Relaxed surfaces of ZrIrHg (Cmcm)

Miller indices refer to the conventional cell with roughly a = 4.9 Å, b = 8.8 Å, c = 5.0 Å. A slab's termination, or an adsorbate's site, needn't be the most stable one. Unless it was free, the lattice is the bulk crystal's, which may come from another functional.

A (001) slab (6 Hg, 6 Ir and 6 Zr atoms), relaxed in LDA:
18
Lattice="4.9051 0 0 2.4525 4.3761 0 0 0 27.3851" pbc="T T F"
Hg 4.905 3.896 6.988
Zr 2.453 2.438 7.631
Ir 4.905 0.994 7.717
Hg 2.453 0.589 9.838
Zr 4.905 2.085 10.003
Ir 2.453 3.469 10.008
Hg 4.905 3.762 12.426
Ir 4.905 0.901 12.472
Zr 2.453 2.283 12.461
Zr 4.905 2.093 14.924
Ir 2.453 3.476 14.913
Hg 2.453 0.614 14.959
Ir 4.905 0.907 17.377
Zr 2.453 2.291 17.382
Hg 4.905 3.787 17.547
Ir 2.453 3.383 19.668
Zr 4.905 1.938 19.754
Hg 2.453 0.48 20.397

A (021) slab (10 Hg, 10 Ir and 10 Zr atoms), relaxed in LDA with the first 16 atoms held:
30
Lattice="4.9051 0 0 2.4525 6.6101 0 0 0 31.6877" pbc="T T F"
Zr 4.905 1.633 11.826
Hg 2.453 5.285 12.218
Hg 2.453 2.591 12.91
Zr 4.905 6.242 13.302
Ir 4.905 3.606 14.06
Ir 4.905 0.557 14.348
Zr 2.453 4.531 15.106
Hg 2.453 1.572 15.498
Hg 4.905 5.488 16.19
Zr 4.905 2.53 16.582
Ir 2.453 6.504 17.339
Ir 2.453 3.454 17.628
Zr 2.453 0.818 18.386
Hg 4.905 4.469 18.778
Hg 4.905 1.775 19.469
Zr 2.453 5.427 19.862
Hg 4.905 2.73 7.74
Ir 2.453 4.419 7.925
Zr 4.905 5.311 8.906
Hg 4.905 0.294 9.251
Zr 2.453 3.295 10.061
Ir 2.453 0.653 10.813
Ir 4.905 4.23 11.185
Ir 2.453 2.83 20.503
Ir 4.905 6.407 20.875
Zr 4.905 3.765 21.627
Hg 4.905 0.156 22.437
Zr 2.453 1.749 22.782
Ir 4.905 2.642 23.763
Hg 2.453 4.33 23.948

A (100) slab (10 Hg, 10 Ir and 10 Zr atoms), relaxed in LDA:
30
Lattice="4.954 0 0 0 8.7523 0 0 0 24.8101" pbc="T T F"
Hg 3.716 3.667 7.146
Hg 1.239 5.086 7.146
Zr 1.239 2.045 7.594
Zr 3.716 6.707 7.594
Ir 3.716 0.869 7.753
Ir 1.239 7.884 7.753
Zr 3.716 2.338 9.884
Ir 1.239 3.477 9.879
Ir 3.716 5.275 9.879
Zr 1.239 6.414 9.884
Hg 1.239 0.641 10.067
Hg 3.716 8.111 10.067
Ir 3.716 0.944 12.405
Zr 1.239 2.147 12.405
Hg 3.716 3.735 12.405
Hg 1.239 5.017 12.405
Zr 3.716 6.605 12.405
Ir 1.239 7.808 12.405
Hg 1.239 0.641 14.743
Hg 3.716 8.111 14.743
Zr 3.716 2.338 14.926
Ir 1.239 3.477 14.931
Ir 3.716 5.275 14.931
Zr 1.239 6.414 14.926
Ir 3.716 0.869 17.057
Ir 1.239 7.884 17.057
Zr 1.239 2.045 17.216
Zr 3.716 6.707 17.216
Hg 3.716 3.667 17.664
Hg 1.239 5.086 17.664

A (110) slab (8 Hg, 8 Ir and 8 Zr atoms), relaxed in LDA:
24
Lattice="4.954 0 0 0 5.0165 0 0 0 31.2343" pbc="T T F"
Hg 3.716 1.677 7.554
Ir 3.716 4.209 7.826
Zr 1.239 3.304 8.288
Hg 1.239 0.798 9.48
Zr 3.716 4.171 10.323
Ir 1.239 3.181 10.908
Ir 3.716 1.604 11.805
Zr 1.239 0.594 12.354
Hg 3.716 4.145 13.168
Hg 1.239 3.056 13.812
Zr 3.716 1.59 14.576
Ir 1.239 0.569 15.178
Ir 3.716 4.006 16.057
Zr 1.239 2.986 16.659
Hg 3.716 1.52 17.422
Hg 1.239 0.43 18.066
Zr 3.716 3.982 18.881
Ir 1.239 2.972 19.43
Ir 3.716 1.395 20.326
Zr 1.239 0.405 20.911
Hg 3.716 3.778 21.755
Zr 3.716 1.272 22.946
Ir 1.239 0.367 23.408
Hg 1.239 2.899 23.68
